Relaxed structures: Fm-3m TiN(100) on Pm-3m YPt3(100)

9 cells of TiN(100) on 5 of YPt3(100), with [01-1] along [012]; the film is strained by +1.8% and +1.8% in the plane and −0.5% along its normal. The learned potential PET-MAD placed the film on the substrate, for up to three pairs of terminations. DFT then relaxed up to 6 Å on each side of the interface, with the rest of the substrate held and the rest of the film rigid, and the same atoms of each slab alone.

The interface (54 N, 45 Pt, 54 Ti and 15 Y atoms), relaxed in r2SCAN+rVV10:
168
Lattice="4.0882 8.1764 0 -8.1764 4.0882 0 0 0 38.4" pbc="T T F"
Y -0.002 0.001 7.587
Y -4.09 4.089 7.587
Y -0.002 4.089 7.587
Y -4.09 8.177 7.587
Y -0.002 8.177 7.587
Pt -2.047 2.045 7.895
Pt -6.135 6.133 7.895
Pt -2.047 6.133 7.895
Pt 2.041 6.133 7.895
Pt -2.047 10.222 7.895
Pt -4.088 2.045 9.78
Pt 0 2.045 9.78
Pt -6.133 4.091 9.778
Pt -2.045 4.091 9.778
Pt 2.043 4.091 9.778
Pt -4.088 6.134 9.78
Pt 0 6.134 9.78
Pt -2.045 8.179 9.778
Pt 2.043 8.179 9.778
Pt -4.088 10.222 9.78
Y 0 0 11.839
Y -4.088 4.088 11.839
Y 0 4.088 11.839
Y -4.088 8.177 11.839
Y 0 8.177 11.839
Pt -2.043 2.046 11.862
Pt -6.132 6.135 11.862
Pt -2.043 6.135 11.862
Pt 2.045 6.135 11.862
Pt -2.043 10.223 11.862
Pt -0.01 2.051 13.884
Pt -6.138 4.079 13.884
Pt -2.044 4.09 13.871
Pt 2.051 4.1 13.884
Pt -4.077 6.127 13.884
Pt 0.003 6.153 13.886
Pt -2.024 8.176 13.886
Pt 2.025 8.18 13.886
Pt -4.087 10.221 13.87
Pt -0.002 10.202 13.886
Pt -2.087 2.036 15.945
Y -4.084 4.055 15.892
Y -0.003 4.123 15.89
Pt -6.132 6.133 15.908
Pt -2 6.143 15.945
Pt 2.036 6.176 15.945
Y -4.053 8.181 15.891
Y 4.055 8.174 15.891
Pt -2.034 10.178 15.946
Y 0.001 8.178 16.01
Pt 0.001 2.064 17.858
Pt -6.151 4.089 17.859
Pt -2.042 4.09 17.924
Pt -4.088 6.115 17.858
Pt -6.113 8.177 17.857
Pt -4.087 10.222 17.924
Pt -4.143 2.078 18.101
Pt 0.058 6.101 18.099
Pt -2.075 8.122 18.1
Pt 2.078 8.234 18.099
Ti 0.007 8.178 20.144
Ti -2.612 2.702 20.203
Ti -1.46 5.478 20.205
Ti 2.709 6.714 20.205
Ti -2.692 9.649 20.203
Ti 0.096 1.281 20.271
Ti 1.285 4.007 20.272
Ti -5.355 4.18 20.271
N 0.672 6.122 20.271
Ti -4.166 6.905 20.271
N -2.05 7.516 20.271
N 2.066 8.844 20.271
N -0.656 10.238 20.271
N -0.653 3.409 20.367
N -3.418 4.776 20.366
N -6.124 6.137 20.412
N -4.764 8.842 20.367
N -3.397 11.607 20.366
N 0.013 1.353 22.345
N -2.706 2.719 22.314
N -5.428 4.096 22.344
N 1.357 4.088 22.345
N -1.365 5.465 22.314
N -4.084 6.832 22.345
N 2.724 6.807 22.314
N 0.008 8.18 22.273
N -2.707 9.554 22.314
Ti -0.709 3.41 22.394
Ti -3.364 4.773 22.394
Ti -6.123 6.137 22.423
Ti 0.653 6.152 22.369
Ti -2.021 7.536 22.369
Ti 2.037 8.825 22.369
Ti -4.761 8.897 22.394
Ti -0.637 10.209 22.369
Ti -3.398 11.552 22.394
Ti 0.018 1.365 24.454
Ti -2.71 2.735 24.452
N -0.672 3.408 24.485
Ti -5.44 4.102 24.454
Ti 1.37 4.083 24.454
N -3.399 4.776 24.485
Ti -1.361 5.449 24.451
N -6.124 6.136 24.5
N 0.683 6.139 24.461
Ti -4.089 6.819 24.454
Ti 2.74 6.811 24.451
N -2.033 7.506 24.46
Ti 0.008 8.18 24.452
N -4.764 8.861 24.485
N 2.05 8.854 24.46
Ti -2.723 9.55 24.451
N -0.666 10.222 24.46
N -3.395 11.588 24.485
N 0.011 1.366 26.538
N -2.715 2.729 26.538
N -5.44 4.091 26.538
N 1.373 4.091 26.538
N -1.352 5.454 26.538
N -4.078 6.817 26.538
N 2.736 6.817 26.538
N 0.01 8.18 26.538
N -2.715 9.542 26.538
Ti -0.674 3.412 26.564
Ti -3.399 4.774 26.564
Ti -6.125 6.137 26.564
Ti 0.689 6.137 26.564
Ti -2.037 7.5 26.564
Ti -4.762 8.863 26.564
Ti 2.052 8.863 26.564
Ti -0.674 10.225 26.564
Ti -3.399 11.588 26.564
Ti 0.009 1.366 28.634
Ti -2.717 2.729 28.634
Ti -5.442 4.092 28.634
Ti 1.372 4.092 28.634
Ti -1.354 5.454 28.634
Ti -4.079 6.817 28.634
Ti 2.734 6.817 28.634
Ti 0.009 8.18 28.634
Ti -2.717 9.543 28.634
N -0.671 3.409 28.654
N -3.396 4.772 28.654
N -6.122 6.135 28.654
N 0.692 6.135 28.654
N -2.033 7.498 28.654
N -4.759 8.86 28.654
N 2.055 8.86 28.654
N -0.671 10.223 28.654
N -3.396 11.586 28.654
Ti -0.671 3.41 30.617
Ti -3.396 4.772 30.617
Ti -6.122 6.135 30.617
Ti 0.692 6.135 30.617
Ti -2.034 7.498 30.617
Ti -4.759 8.861 30.617
Ti 2.054 8.861 30.617
Ti -0.671 10.223 30.617
Ti -3.396 11.586 30.617
N 0.011 1.367 30.78
N -2.714 2.73 30.78
N -5.44 4.093 30.78
N 1.374 4.093 30.78
N -1.351 5.456 30.78
N -4.077 6.818 30.78
N 2.737 6.818 30.78
N 0.011 8.181 30.78
N -2.714 9.544 30.78

The strained slab of Fm-3m TiN(100) alone (54 N and 54 Ti atoms), relaxed in r2SCAN+rVV10:
108
Lattice="4.0882 8.1764 0 -8.1764 4.0882 0 0 0 24" pbc="T T F"
N -0.671 3.412 6.75
N -3.397 4.775 6.75
N -6.122 6.138 6.75
N 0.692 6.138 6.75
N -2.034 7.501 6.75
N -4.76 8.863 6.75
N 2.054 8.863 6.75
N -0.671 10.226 6.75
N -3.397 11.589 6.75
Ti 0.01 1.368 6.906
Ti -2.715 2.731 6.906
Ti -5.441 4.094 6.906
Ti 1.373 4.094 6.906
Ti -1.353 5.456 6.906
Ti -4.078 6.819 6.906
Ti 2.735 6.819 6.906
Ti 0.01 8.182 6.906
Ti -2.715 9.544 6.906
N 0.01 1.368 8.856
N -2.715 2.731 8.856
Ti -0.671 3.413 8.916
N -5.441 4.094 8.856
N 1.373 4.094 8.856
Ti -3.397 4.775 8.916
N -1.353 5.457 8.856
Ti -6.122 6.138 8.916
Ti 0.691 6.138 8.916
N -4.078 6.819 8.856
N 2.736 6.819 8.856
Ti -2.034 7.501 8.916
N 0.01 8.182 8.856
Ti -4.759 8.863 8.916
Ti 2.054 8.863 8.916
N -2.716 9.545 8.856
Ti -0.672 10.226 8.916
Ti -3.397 11.589 8.916
Ti 0.01 1.368 10.953
Ti -2.715 2.731 10.953
N -0.671 3.413 10.989
Ti -5.441 4.094 10.953
Ti 1.373 4.094 10.953
N -3.397 4.775 10.988
Ti -1.352 5.456 10.953
N -6.122 6.138 10.988
N 0.692 6.138 10.988
Ti -4.078 6.819 10.953
Ti 2.736 6.819 10.953
N -2.034 7.501 10.988
Ti 0.01 8.182 10.953
N -4.759 8.864 10.988
N 2.054 8.864 10.989
Ti -2.715 9.545 10.953
N -0.671 10.226 10.988
N -3.397 11.589 10.988
N 0.012 1.367 13.038
N -2.713 2.73 13.038
N -5.439 4.093 13.038
N 1.375 4.093 13.038
N -1.351 5.455 13.038
N -4.076 6.818 13.038
N 2.737 6.818 13.038
N 0.012 8.181 13.038
N -2.714 9.544 13.038
Ti -0.672 3.413 13.064
Ti -3.398 4.776 13.064
Ti -6.123 6.139 13.064
Ti 0.69 6.139 13.064
Ti -2.035 7.501 13.064
Ti -4.761 8.864 13.064
Ti 2.053 8.864 13.064
Ti -0.672 10.227 13.064
Ti -3.398 11.59 13.064
Ti 0.01 1.368 15.134
Ti -2.715 2.73 15.134
Ti -5.441 4.093 15.134
Ti 1.373 4.093 15.134
Ti -1.352 5.456 15.134
Ti -4.078 6.819 15.134
Ti 2.736 6.819 15.134
Ti 0.01 8.181 15.134
Ti -2.715 9.544 15.134
N -0.669 3.411 15.154
N -3.395 4.774 15.154
N -6.12 6.136 15.154
N 0.693 6.136 15.154
N -2.032 7.499 15.154
N -4.758 8.862 15.154
N 2.056 8.862 15.154
N -0.669 10.225 15.154
N -3.395 11.587 15.154
Ti -0.67 3.411 17.117
Ti -3.395 4.774 17.117
Ti -6.12 6.136 17.117
Ti 0.693 6.137 17.117
Ti -2.032 7.499 17.117
Ti -4.758 8.862 17.117
Ti 2.056 8.862 17.117
Ti -0.67 10.225 17.117
Ti -3.395 11.588 17.117
N 0.013 1.369 17.281
N -2.713 2.731 17.281
N -5.438 4.094 17.281
N 1.375 4.094 17.281
N -1.35 5.457 17.281
N -4.075 6.82 17.281
N 2.738 6.82 17.281
N 0.013 8.182 17.281
N -2.713 9.545 17.281

The interface (54 N, 45 Pt, 54 Ti and 15 Y atoms), relaxed in r2SCAN+rVV10:
168
Lattice="4.0882 8.1764 0 -8.1764 4.0882 0 0 0 38.4" pbc="T T F"
Pt -4.09 2.045 7.591
Pt -0.002 2.045 7.591
Pt -6.133 4.087 7.591
Pt -2.045 4.087 7.591
Pt 2.044 4.087 7.591
Pt -4.09 6.133 7.591
Pt -0.002 6.133 7.591
Pt -2.045 8.175 7.591
Pt 2.044 8.175 7.591
Pt -4.09 10.221 7.591
Y 0.001 0 9.542
Y -4.088 4.088 9.542
Y 0.001 4.088 9.542
Y -4.088 8.177 9.542
Y 0.001 8.177 9.542
Pt -2.045 2.044 9.563
Pt -6.133 6.133 9.563
Pt -2.045 6.133 9.563
Pt 2.043 6.133 9.563
Pt -2.045 10.221 9.563
Pt -4.089 2.044 11.594
Pt -0.001 2.044 11.594
Pt -6.133 4.086 11.594
Pt -2.045 4.086 11.594
Pt 2.043 4.086 11.594
Pt -4.089 6.132 11.594
Pt -0.001 6.132 11.594
Pt -2.045 8.174 11.594
Pt 2.043 8.174 11.594
Pt -4.089 10.22 11.594
Pt -2.041 2.049 13.622
Y -4.069 4.1 13.617
Y -0.014 4.107 13.617
Pt -6.126 6.126 13.622
Pt -2.044 6.13 13.631
Pt 2.038 6.134 13.622
Y -4.075 8.156 13.617
Y -0.02 8.161 13.617
Y 4.088 8.174 13.626
Pt -2.049 10.212 13.622
Pt 0.004 2.081 15.648
Pt -6.13 8.174 15.601
Pt 2.004 8.178 15.649
Pt -0.001 10.219 15.601
Pt -6.095 4.081 15.65
Pt -1.995 4.14 15.731
Pt -4.034 6.081 15.73
Pt -0.053 6.178 15.732
Pt -2.092 8.121 15.73
Pt -4.092 10.18 15.651
Pt -2.005 2.014 17.627
Pt -6.16 6.089 17.627
Pt 2.075 6.167 17.63
Y 4.083 8.178 17.561
Pt -2.083 10.249 17.63
Y -4.007 3.929 17.73
Y 0.161 4.163 17.731
Y -4.24 8.089 17.732
Y -0.081 8.331 17.733
Pt -2.038 6.125 18.1
N -3.473 3.469 20.227
N 0.623 4.679 20.226
N -2.029 6.121 20.204
N -4.683 7.565 20.226
N -0.586 8.775 20.225
Ti -2.617 1.321 20.274
N -0.632 2.001 20.337
Ti -1.462 4.014 20.344
N -6.145 4.725 20.339
Ti -4.138 5.552 20.346
Ti -6.829 6.712 20.273
Ti 0.079 6.691 20.342
N 2.092 7.519 20.336
Ti -2.601 8.23 20.344
Ti -5.406 9.62 20.278
N -3.425 10.239 20.338
Ti -1.437 10.921 20.278
Ti -4.069 12.252 20.548
N -2.702 1.356 22.345
N -1.376 4.079 22.347
N -4.071 5.469 22.348
N -6.794 6.795 22.345
N 0.014 6.774 22.346
N -2.682 8.164 22.347
N -5.441 9.536 22.346
N -1.355 10.886 22.346
Ti -0.693 2.09 22.43
Ti -3.439 3.385 22.36
Ti 0.705 4.711 22.358
Ti -6.06 4.787 22.432
Ti -2.028 6.122 22.382
Ti -4.766 7.532 22.36
Ti 2.002 7.457 22.43
Ti -0.617 8.856 22.358
Ti -3.364 10.152 22.432
N -4.072 12.253 22.442
N -0.669 2.034 24.499
N -3.394 3.399 24.473
Ti -1.354 4.072 24.46
N -6.115 4.762 24.5
N 0.694 4.755 24.473
Ti -4.078 5.448 24.461
N -2.028 6.121 24.462
Ti -6.796 6.806 24.465
Ti 0.021 6.796 24.46
N -4.751 7.488 24.473
N 2.059 7.481 24.499
Ti -2.702 8.171 24.46
N -0.662 8.844 24.473
Ti -5.436 9.525 24.465
Ti 1.375 9.529 24.465
N -3.388 10.208 24.499
Ti -1.343 10.889 24.465
Ti -4.072 12.253 24.483
N -1.345 4.076 26.545
N -4.07 5.439 26.545
N -6.796 6.801 26.545
N 0.018 6.801 26.545
N -2.708 8.164 26.545
N -5.433 9.527 26.545
N 1.381 9.527 26.545
N -1.345 10.89 26.545
N -4.07 12.252 26.545
Ti -0.666 2.034 26.571
Ti -3.392 3.397 26.571
Ti -6.117 4.759 26.571
Ti 0.696 4.759 26.571
Ti -2.029 6.122 26.571
Ti -4.755 7.485 26.571
Ti 2.059 7.485 26.571
Ti -0.666 8.847 26.571
Ti -3.392 10.21 26.571
Ti -1.346 4.076 28.64
Ti -4.072 5.439 28.64
Ti -6.798 6.802 28.64
Ti 0.016 6.802 28.64
Ti -2.709 8.165 28.64
Ti -5.435 9.527 28.64
Ti 1.379 9.527 28.64
Ti -1.346 10.89 28.64
Ti -4.072 12.253 28.64
N -0.663 2.031 28.66
N -3.389 3.394 28.66
N -6.114 4.757 28.66
N 0.699 4.757 28.66
N -2.026 6.12 28.66
N -4.752 7.482 28.66
N 2.062 7.482 28.66
N -0.663 8.845 28.66
N -3.389 10.208 28.66
Ti -0.664 2.032 30.624
Ti -3.389 3.394 30.624
Ti -6.115 4.757 30.624
Ti 0.699 4.757 30.624
Ti -2.026 6.12 30.624
Ti -4.752 7.483 30.624
Ti 2.062 7.483 30.624
Ti -0.664 8.845 30.624
Ti -3.389 10.208 30.624
N -1.344 4.077 30.787
N -4.07 5.44 30.787
N -6.795 6.803 30.787
N 0.019 6.803 30.787
N -2.707 8.166 30.787
N -5.432 9.528 30.787
N 1.381 9.528 30.787
N -1.344 10.891 30.787
N -4.07 12.254 30.787
